Relaxed structures from a DFT study of tBuCOOH adsorbed on bare β-Mo2N(001)

They can include metastable forms and reference structures, such as a clean host or a free molecule. Learned potentials proposed many of the starting structures, and made any amorphous part.

A slab (C5H10Mo64N32O2), relaxed in r2SCAN+rVV10 with the first 48 atoms held:
113
Lattice="12.0144 0 0 0 12.0144 0 0 0 27" pbc="T T F"
Mo 3.004 0 5
Mo 9.011 0 5
Mo 0 3.004 5
Mo 6.007 3.004 5
Mo 3.004 6.007 5
Mo 9.011 6.007 5
Mo 0 9.011 5
Mo 6.007 9.011 5
N 4.505 1.502 5.111
N 10.513 1.502 5.111
N 1.502 4.505 5.111
N 7.509 4.505 5.111
N 4.505 7.509 5.111
N 10.513 7.509 5.111
N 1.502 10.513 5.111
N 7.509 10.513 5.111
Mo 0 0 5.221
Mo 6.007 0 5.221
Mo 3.004 3.004 5.221
Mo 9.011 3.004 5.221
Mo 0 6.007 5.221
Mo 6.007 6.007 5.221
Mo 3.004 9.011 5.221
Mo 9.011 9.011 5.221
Mo 1.502 1.502 6.975
Mo 7.509 1.502 6.975
Mo 4.505 4.505 6.975
Mo 10.513 4.505 6.975
Mo 1.502 7.509 6.975
Mo 7.509 7.509 6.975
Mo 4.505 10.513 6.975
Mo 10.513 10.513 6.975
N 3.004 0 7.085
N 9.011 0 7.085
N 0 3.004 7.085
N 6.007 3.004 7.085
N 3.004 6.007 7.085
N 9.011 6.007 7.085
N 0 9.011 7.085
N 6.007 9.011 7.085
Mo 4.505 1.502 7.196
Mo 10.513 1.502 7.196
Mo 1.502 4.505 7.196
Mo 7.509 4.505 7.196
Mo 4.505 7.509 7.196
Mo 10.513 7.509 7.196
Mo 1.502 10.513 7.196
Mo 7.509 10.513 7.196
N 1.494 1.51 9.045
N 7.512 1.507 9.058
Mo 2.99 3.012 9.121
N 4.508 4.508 9.064
N 10.504 4.501 9.09
N 1.504 7.511 9.087
N 7.513 7.501 9.085
N 4.519 10.509 9.073
N 10.519 10.518 9.087
Mo 6.019 12.006 9.083
Mo 0.013 0.023 9.199
Mo 8.999 2.997 9.196
Mo 6.008 5.997 9.19
Mo 12.007 6.005 9.187
Mo 3.037 9.02 9.198
Mo 9.022 9.005 9.188
Mo 3.01 0.009 9.3
Mo 0.016 3 9.312
Mo 6.051 3.049 9.287
Mo 3.004 6.013 9.306
Mo 9.009 6.004 9.315
Mo -0.001 9.009 9.307
Mo 6.011 9.021 9.303
Mo 9.01 12.011 9.306
Mo 1.453 10.469 10.944
Mo 4.47 1.46 10.958
Mo 10.517 1.491 10.976
Mo 1.516 4.506 10.965
Mo 7.522 4.52 10.975
Mo 4.499 7.522 10.969
Mo 10.515 7.508 10.97
Mo 7.498 10.53 10.955
Mo 1.55 1.447 11.1
Mo 7.558 1.535 11.055
Mo 4.537 4.539 11.054
Mo 10.543 4.5 11.076
Mo 1.481 7.476 11.072
Mo 7.498 7.535 11.071
Mo 4.385 10.544 11.142
Mo 10.47 10.49 11.073
N 3.003 3.039 11.239
N 6.035 12.005 11.179
N 9.031 3.023 11.385
N 6.02 6.022 11.38
N 12.006 6.005 11.385
N 2.961 8.97 11.367
N 9.004 8.998 11.384
N 11.999 11.995 11.356
O 3.909 11.351 12.939
C 3.872 0.705 12.99
O 2.351 1.054 13.086
H 6.501 1.509 13.488
H 1.958 0.311 13.57
H 4.828 3.272 13.578
H 6.189 11.892 14.126
C 6 0.94 14.287
C 4.5 1.251 14.295
C 4.306 2.764 14.4
H 3.252 3.037 14.36
H 6.452 1.243 15.233
H 4.73 3.133 15.338
H 3.952 11.495 15.436
C 3.865 0.565 15.513
H 2.81 0.83 15.612
H 4.367 0.887 16.428

A slab (C5H10Mo64N32O2), relaxed in r2SCAN+rVV10 with the first 48 atoms held:
113
Lattice="12.0144 0 0 0 12.0144 0 0 0 27" pbc="T T F"
Mo 3.004 0 5
Mo 9.011 0 5
Mo 0 3.004 5
Mo 6.007 3.004 5
Mo 3.004 6.007 5
Mo 9.011 6.007 5
Mo 0 9.011 5
Mo 6.007 9.011 5
N 4.505 1.502 5.111
N 10.513 1.502 5.111
N 1.502 4.505 5.111
N 7.509 4.505 5.111
N 4.505 7.509 5.111
N 10.513 7.509 5.111
N 1.502 10.513 5.111
N 7.509 10.513 5.111
Mo 0 0 5.221
Mo 6.007 0 5.221
Mo 3.004 3.004 5.221
Mo 9.011 3.004 5.221
Mo 0 6.007 5.221
Mo 6.007 6.007 5.221
Mo 3.004 9.011 5.221
Mo 9.011 9.011 5.221
Mo 1.502 1.502 6.975
Mo 7.509 1.502 6.975
Mo 4.505 4.505 6.975
Mo 10.513 4.505 6.975
Mo 1.502 7.509 6.975
Mo 7.509 7.509 6.975
Mo 4.505 10.513 6.975
Mo 10.513 10.513 6.975
N 3.004 0 7.085
N 9.011 0 7.085
N 0 3.004 7.085
N 6.007 3.004 7.085
N 3.004 6.007 7.085
N 9.011 6.007 7.085
N 0 9.011 7.085
N 6.007 9.011 7.085
Mo 4.505 1.502 7.196
Mo 10.513 1.502 7.196
Mo 1.502 4.505 7.196
Mo 7.509 4.505 7.196
Mo 4.505 7.509 7.196
Mo 10.513 7.509 7.196
Mo 1.502 10.513 7.196
Mo 7.509 10.513 7.196
N 10.505 4.514 9.044
N 1.514 1.498 9.071
N 7.515 1.508 9.086
Mo 3.015 2.993 9.088
N 4.508 4.511 9.059
Mo 12 6.015 9.122
N 1.504 7.511 9.064
N 7.501 7.505 9.089
N 4.51 10.505 9.086
N 10.514 10.514 9.086
Mo 0.033 0.01 9.197
Mo 9.024 3.027 9.198
Mo 5.996 6.001 9.196
Mo 3.004 9 9.19
Mo 9.004 9.009 9.187
Mo 6.018 12.01 9.188
Mo 3.007 0.01 9.303
Mo 9.01 -0.001 9.307
Mo 0.006 3.013 9.3
Mo 6.006 3 9.306
Mo 9.026 6.004 9.312
Mo 3.049 6.054 9.288
Mo 0.001 9.017 9.305
Mo 6.004 9.007 9.315
Mo 10.464 1.458 10.945
Mo 4.494 1.518 10.957
Mo 1.466 4.464 10.96
Mo 7.513 4.494 10.976
Mo 4.519 7.523 10.976
Mo 10.527 7.511 10.965
Mo 1.494 10.525 10.97
Mo 7.511 10.511 10.969
Mo 1.383 1.539 11.142
Mo 7.467 1.479 11.072
Mo 4.555 4.538 11.056
Mo 10.562 4.453 11.1
Mo 1.534 7.546 11.054
Mo 7.538 7.503 11.075
Mo 4.495 10.539 11.071
Mo 10.492 10.48 11.071
N 3.033 2.996 11.186
N 0.002 6.045 11.241
N 8.997 2.985 11.354
N 6.027 6.026 11.385
N 3.017 9.027 11.382
N 9.002 9.009 11.385
N 6.001 12.002 11.384
N 11.975 11.976 11.364
O 0.898 2.342 12.938
C 0.864 3.709 12.992
O 11.358 4.063 13.087
H 3.495 4.478 13.496
H 10.96 3.323 13.571
H 1.848 6.268 13.582
H 3.164 2.858 14.153
C 2.986 3.925 14.301
C 1.49 4.252 14.3
C 1.312 5.767 14.4
H 0.261 6.052 14.35
H 3.438 4.235 15.245
H 1.732 6.133 15.341
H 0.901 2.49 15.432
C 0.839 3.577 15.516
H 11.805 3.867 15.616
H 1.348 3.881 16.433

A slab (C5H10Mo64N32O2), relaxed in r2SCAN+rVV10 with the first 48 atoms held:
113
Lattice="12.0144 0 0 0 12.0144 0 0 0 27" pbc="T T F"
Mo 3.004 0 5
Mo 9.011 0 5
Mo 0 3.004 5
Mo 6.007 3.004 5
Mo 3.004 6.007 5
Mo 9.011 6.007 5
Mo 0 9.011 5
Mo 6.007 9.011 5
N 4.505 1.502 5.111
N 10.513 1.502 5.111
N 1.502 4.505 5.111
N 7.509 4.505 5.111
N 4.505 7.509 5.111
N 10.513 7.509 5.111
N 1.502 10.513 5.111
N 7.509 10.513 5.111
Mo 0 0 5.221
Mo 6.007 0 5.221
Mo 3.004 3.004 5.221
Mo 9.011 3.004 5.221
Mo 0 6.007 5.221
Mo 6.007 6.007 5.221
Mo 3.004 9.011 5.221
Mo 9.011 9.011 5.221
Mo 1.502 1.502 6.975
Mo 7.509 1.502 6.975
Mo 4.505 4.505 6.975
Mo 10.513 4.505 6.975
Mo 1.502 7.509 6.975
Mo 7.509 7.509 6.975
Mo 4.505 10.513 6.975
Mo 10.513 10.513 6.975
N 3.004 0 7.085
N 9.011 0 7.085
N 0 3.004 7.085
N 6.007 3.004 7.085
N 3.004 6.007 7.085
N 9.011 6.007 7.085
N 0 9.011 7.085
N 6.007 9.011 7.085
Mo 4.505 1.502 7.196
Mo 10.513 1.502 7.196
Mo 1.502 4.505 7.196
Mo 7.509 4.505 7.196
Mo 4.505 7.509 7.196
Mo 10.513 7.509 7.196
Mo 1.502 10.513 7.196
Mo 7.509 10.513 7.196
N 1.509 1.498 9.081
N 7.509 1.502 9.079
N 4.499 4.499 9.08
N 10.501 4.513 9.06
N 1.501 7.505 9.07
N 7.502 7.517 9.083
N 4.509 10.502 9.079
N 10.512 10.521 9.073
Mo 0.005 0.009 9.161
Mo 3.003 2.975 9.199
Mo 9.024 3.016 9.193
Mo 5.994 6.007 9.181
Mo 11.992 6.006 9.155
Mo 3.013 8.993 9.182
Mo 9.007 9.024 9.185
Mo 6.013 12.012 9.181
Mo 3.009 0.002 9.298
Mo 6.009 3.002 9.311
Mo 12.012 3.012 9.272
Mo 3.032 6.033 9.3
Mo 9.009 6.007 9.295
Mo 6.009 9.013 9.312
Mo 12.009 9.006 9.298
Mo 8.974 11.974 9.296
Mo 4.48 1.503 10.983
Mo 10.584 1.541 11.011
Mo 1.488 4.503 10.951
Mo 7.516 4.503 10.975
Mo 4.506 7.508 10.971
Mo 10.518 7.508 10.965
Mo 1.508 10.499 10.958
Mo 7.511 10.521 10.977
Mo 7.505 1.481 11.065
Mo 1.385 1.57 11.108
Mo 10.588 4.418 11.127
Mo 4.555 4.527 11.067
Mo 7.53 7.478 11.067
Mo 1.52 7.562 11.055
Mo 10.478 10.447 11.062
Mo 4.484 10.544 11.064
N 3.034 3.015 11.342
N 8.968 3 11.329
N 12.011 6.06 11.275
N 12.012 11.914 11.275
N 6.016 6.021 11.382
N 3.034 9.011 11.383
N 8.978 8.991 11.386
N 6.008 12.011 11.373
O 11.928 2.15 12.623
C 11.659 3.494 12.95
O 0.972 4.166 13.035
H 1.581 3.563 13.492
H 8.983 3.213 13.773
H 10.028 5.476 13.986
H 9.891 1.749 14.182
C 9.737 2.799 14.444
C 11.042 3.591 14.372
H 11.668 5.663 14.624
C 10.76 5.061 14.688
H 0.29 1.991 15.15
C 0.004 3.013 15.409
H 9.345 2.84 15.463
H 0.905 3.624 15.51
H 10.35 5.157 15.697
H 11.541 2.99 16.39

A slab (C5H10Mo64N32O2), relaxed in r2SCAN+rVV10 with the first 48 atoms held:
113
Lattice="12.0144 0 0 0 12.0144 0 0 0 27" pbc="T T F"
Mo 3.004 0 5
Mo 9.011 0 5
Mo 0 3.004 5
Mo 6.007 3.004 5
Mo 3.004 6.007 5
Mo 9.011 6.007 5
Mo 0 9.011 5
Mo 6.007 9.011 5
N 4.505 1.502 5.111
N 10.513 1.502 5.111
N 1.502 4.505 5.111
N 7.509 4.505 5.111
N 4.505 7.509 5.111
N 10.513 7.509 5.111
N 1.502 10.513 5.111
N 7.509 10.513 5.111
Mo 0 0 5.221
Mo 6.007 0 5.221
Mo 3.004 3.004 5.221
Mo 9.011 3.004 5.221
Mo 0 6.007 5.221
Mo 6.007 6.007 5.221
Mo 3.004 9.011 5.221
Mo 9.011 9.011 5.221
Mo 1.502 1.502 6.975
Mo 7.509 1.502 6.975
Mo 4.505 4.505 6.975
Mo 10.513 4.505 6.975
Mo 1.502 7.509 6.975
Mo 7.509 7.509 6.975
Mo 4.505 10.513 6.975
Mo 10.513 10.513 6.975
N 3.004 0 7.085
N 9.011 0 7.085
N 0 3.004 7.085
N 6.007 3.004 7.085
N 3.004 6.007 7.085
N 9.011 6.007 7.085
N 0 9.011 7.085
N 6.007 9.011 7.085
Mo 4.505 1.502 7.196
Mo 10.513 1.502 7.196
Mo 1.502 4.505 7.196
Mo 7.509 4.505 7.196
Mo 4.505 7.509 7.196
Mo 10.513 7.509 7.196
Mo 1.502 10.513 7.196
Mo 7.509 10.513 7.196
N 4.507 10.512 9.039
N 1.504 1.499 9.082
N 7.498 1.492 9.085
N 4.506 4.505 9.079
N 10.512 4.504 9.088
N 1.505 7.512 9.074
N 7.508 7.511 9.081
Mo 3.016 9.021 9.143
N 10.512 10.514 9.079
Mo 0.002 0.001 9.189
Mo 3.001 3.002 9.185
Mo 9.006 2.998 9.19
Mo 0.007 6.014 9.19
Mo 6.01 6.009 9.187
Mo 9.01 9.009 9.185
Mo 5.986 11.993 9.205
Mo 9.014 0.004 9.306
Mo -0.001 3.002 9.309
Mo 6.014 3.01 9.306
Mo 3.007 6.01 9.303
Mo 9.01 6.006 9.309
Mo 0.001 9.014 9.304
Mo 5.997 9.019 9.321
Mo 3.01 12.003 9.321
Mo 4.509 1.534 10.964
Mo 10.523 1.498 10.971
Mo 1.502 4.499 10.967
Mo 7.507 4.515 10.97
Mo 4.494 7.498 10.967
Mo 10.506 7.509 10.967
Mo 1.489 10.498 10.965
Mo 7.533 10.517 10.974
Mo 1.512 1.495 11.069
Mo 7.559 1.547 11.07
Mo 4.505 4.512 11.067
Mo 10.515 4.505 11.075
Mo 1.464 7.472 11.063
Mo 7.499 7.522 11.069
Mo 4.504 10.519 11.123
Mo 10.513 10.514 11.068
N 2.986 8.989 11.266
N 0.004 -0.001 11.373
N 6.038 0.024 11.363
N 3.001 3.01 11.37
N 9.032 3.024 11.384
N 6.009 6.01 11.37
N 12.001 5.994 11.383
N 9.014 9.008 11.367
H 5.794 0.177 13.086
O 4.231 10.523 13.259
O 5.444 0.222 14.026
C 4.529 11.305 14.17
H 1.952 11.89 14.368
H 2.902 1.257 14.949
H 2.637 9.528 14.959
C 2.563 0.248 15.194
C 3.757 11.321 15.465
C 3.246 9.915 15.776
H 4.075 9.223 15.939
H 1.939 0.3 16.088
H 4.947 0.864 16.415
C 4.605 11.864 16.615
H 2.64 9.943 16.683
H 5.48 11.236 16.789
H 4.006 11.874 17.527

A slab (C5H10Mo64N32O2), relaxed in rev-vdW-DF2 with the first 48 atoms held:
113
Lattice="12.0456 0 0 0 12.0456 0 0 0 27.0702" pbc="T T F"
Mo 3.012 0 5.013
Mo 9.034 0 5.013
Mo 0 3.012 5.013
Mo 6.023 3.012 5.013
Mo 3.012 6.023 5.013
Mo 9.034 6.023 5.013
Mo 0 9.034 5.013
Mo 6.023 9.034 5.013
N 4.517 1.506 5.124
N 10.54 1.506 5.124
N 1.506 4.517 5.124
N 7.529 4.517 5.124
N 4.517 7.529 5.124
N 10.54 7.529 5.124
N 1.506 10.54 5.124
N 7.529 10.54 5.124
Mo 0 0 5.235
Mo 6.023 0 5.235
Mo 3.012 3.012 5.235
Mo 9.034 3.012 5.235
Mo 0 6.023 5.235
Mo 6.023 6.023 5.235
Mo 3.012 9.034 5.235
Mo 9.034 9.034 5.235
Mo 1.506 1.506 6.993
Mo 7.529 1.506 6.993
Mo 4.517 4.517 6.993
Mo 10.54 4.517 6.993
Mo 1.506 7.529 6.993
Mo 7.529 7.529 6.993
Mo 4.517 10.54 6.993
Mo 10.54 10.54 6.993
N 3.012 0 7.103
N 9.034 0 7.103
N 0 3.012 7.103
N 6.023 3.012 7.103
N 3.012 6.023 7.103
N 9.034 6.023 7.103
N 0 9.034 7.103
N 6.023 9.034 7.103
Mo 4.517 1.506 7.215
Mo 10.54 1.506 7.215
Mo 1.506 4.517 7.215
Mo 7.529 4.517 7.215
Mo 4.517 7.529 7.215
Mo 10.54 7.529 7.215
Mo 1.506 10.54 7.215
Mo 7.529 10.54 7.215
N 1.499 1.512 9.07
N 7.531 1.511 9.089
N 4.519 4.519 9.094
N 10.536 4.516 9.112
N 1.507 7.529 9.108
N 7.533 7.524 9.109
N 4.525 10.535 9.09
N 10.543 10.545 9.109
Mo 6.028 12.032 9.147
Mo 0.009 0.018 9.213
Mo 2.998 3.015 9.162
Mo 9.03 3.01 9.212
Mo 6.025 6.017 9.21
Mo 12.041 6.023 9.209
Mo 3.04 9.04 9.209
Mo 9.043 9.031 9.209
Mo 3.018 0.011 9.321
Mo 0.012 3.007 9.331
Mo 6.064 3.054 9.305
Mo 3.014 6.029 9.325
Mo 9.033 6.021 9.333
Mo 0.004 9.039 9.326
Mo 6.025 9.043 9.323
Mo 9.033 12.044 9.326
Mo 4.48 1.469 11.016
Mo 10.539 1.496 11.013
Mo 1.514 4.521 11.005
Mo 7.537 4.525 11.013
Mo 4.509 7.537 11.009
Mo 10.541 7.528 11.009
Mo 1.463 10.495 10.985
Mo 7.521 10.549 11.001
Mo 1.555 1.466 11.133
Mo 7.563 1.529 11.087
Mo 10.558 4.51 11.106
Mo 4.541 4.55 11.088
Mo 1.484 7.5 11.101
Mo 7.519 7.547 11.102
Mo 10.508 10.519 11.103
Mo 4.423 10.602 11.173
N 3.012 3.053 11.284
N 6.06 12.041 11.257
N 9.045 3.024 11.399
N 6.035 6.034 11.398
N 12.034 6.02 11.399
N 2.987 9.004 11.361
N 9.03 9.023 11.399
N 12.035 12.033 11.362
C 3.846 0.694 13.047
O 3.879 11.367 12.975
O 2.316 1.052 13.12
H 1.899 0.3 13.593
H 6.482 1.443 13.613
H 4.802 3.255 13.678
H 6.13 11.861 14.267
C 5.948 0.89 14.41
C 4.448 1.22 14.38
H 3.206 3.024 14.448
C 4.266 2.738 14.496
H 6.381 1.2 15.373
H 4.686 3.098 15.448
H 3.844 11.477 15.489
C 3.769 0.525 15.577
H 2.708 0.806 15.657
H 4.257 0.831 16.515

A slab (C5H10Mo64N32O2), relaxed in vdW-DF2 with the first 48 atoms held:
113
Lattice="12.3616 0 0 0 12.3616 0 0 0 27.7803" pbc="T T F"
Mo 3.091 0 5.144
Mo 9.271 0 5.144
Mo 0 3.091 5.144
Mo 6.181 3.091 5.144
Mo 3.091 6.181 5.144
Mo 9.271 6.181 5.144
Mo 0 9.271 5.144
Mo 6.181 9.271 5.144
N 4.635 1.545 5.259
N 10.817 1.545 5.259
N 1.545 4.635 5.259
N 7.726 4.635 5.259
N 4.635 7.726 5.259
N 10.817 7.726 5.259
N 1.545 10.817 5.259
N 7.726 10.817 5.259
Mo 0 0 5.372
Mo 6.181 0 5.372
Mo 3.091 3.091 5.372
Mo 9.271 3.091 5.372
Mo 0 6.181 5.372
Mo 6.181 6.181 5.372
Mo 3.091 9.271 5.372
Mo 9.271 9.271 5.372
Mo 1.545 1.545 7.177
Mo 7.726 1.545 7.177
Mo 4.635 4.635 7.177
Mo 10.817 4.635 7.177
Mo 1.545 7.726 7.177
Mo 7.726 7.726 7.177
Mo 4.635 10.817 7.177
Mo 10.817 10.817 7.177
N 3.091 0 7.29
N 9.271 0 7.29
N 0 3.091 7.29
N 6.181 3.091 7.29
N 3.091 6.181 7.29
N 9.271 6.181 7.29
N 0 9.271 7.29
N 6.181 9.271 7.29
Mo 4.635 1.545 7.404
Mo 10.817 1.545 7.404
Mo 1.545 4.635 7.404
Mo 7.726 4.635 7.404
Mo 4.635 7.726 7.404
Mo 10.817 7.726 7.404
Mo 1.545 10.817 7.404
Mo 7.726 10.817 7.404
N 1.559 1.552 9.311
N 7.724 1.552 9.334
N 4.632 4.638 9.342
N 4.652 10.818 9.349
Mo 6.201 12.359 9.304
Mo 3.068 3.095 9.372
N 10.81 4.624 9.372
N 1.548 7.731 9.372
N 7.727 7.718 9.37
N 10.828 10.824 9.364
Mo 0.034 0.036 9.467
Mo 9.257 3.082 9.473
Mo 6.181 6.168 9.466
Mo 12.357 6.173 9.462
Mo 3.117 9.288 9.488
Mo 9.284 9.251 9.459
Mo 9.282 0.004 9.601
Mo 0.016 3.079 9.628
Mo 6.223 3.141 9.59
Mo 3.068 6.169 9.617
Mo 9.272 6.178 9.623
Mo 0 9.275 9.612
Mo 6.162 9.28 9.619
Mo 3.073 12.358 9.623
Mo 4.633 1.492 11.335
Mo 10.779 1.518 11.305
Mo 1.593 4.647 11.306
Mo 7.739 4.651 11.321
Mo 4.629 7.729 11.32
Mo 10.823 7.72 11.315
Mo 1.484 10.777 11.311
Mo 7.732 10.833 11.279
Mo 7.777 1.622 11.385
Mo 10.83 4.647 11.417
Mo 4.682 4.687 11.393
Mo 1.511 7.701 11.416
Mo 7.707 7.763 11.416
Mo 10.738 10.776 11.408
N 6.241 12.32 11.421
Mo 1.464 1.496 11.515
N 3.092 3.116 11.529
Mo 4.505 10.818 11.462
N 9.298 3.121 11.73
N 6.2 6.2 11.714
N 12.356 6.174 11.715
N 3.039 9.215 11.719
N 9.262 9.235 11.718
N 12.291 12.298 11.661
C 4.459 0.698 13.398
O 4.314 11.784 13.408
O 1.419 1.652 13.504
H 0.781 1.085 13.966
H 4.926 3.399 14.056
H 6.793 1.692 14.387
H 3.253 3.014 14.518
C 4.647 1.351 14.787
C 4.3 2.858 14.776
H 6.445 0.118 15.133
C 6.165 1.173 15.121
H 2.734 0.724 15.635
H 4.49 3.287 15.764
C 3.796 0.625 15.864
H 4.044 11.926 15.913
H 6.372 1.604 16.104
H 3.982 1.074 16.843
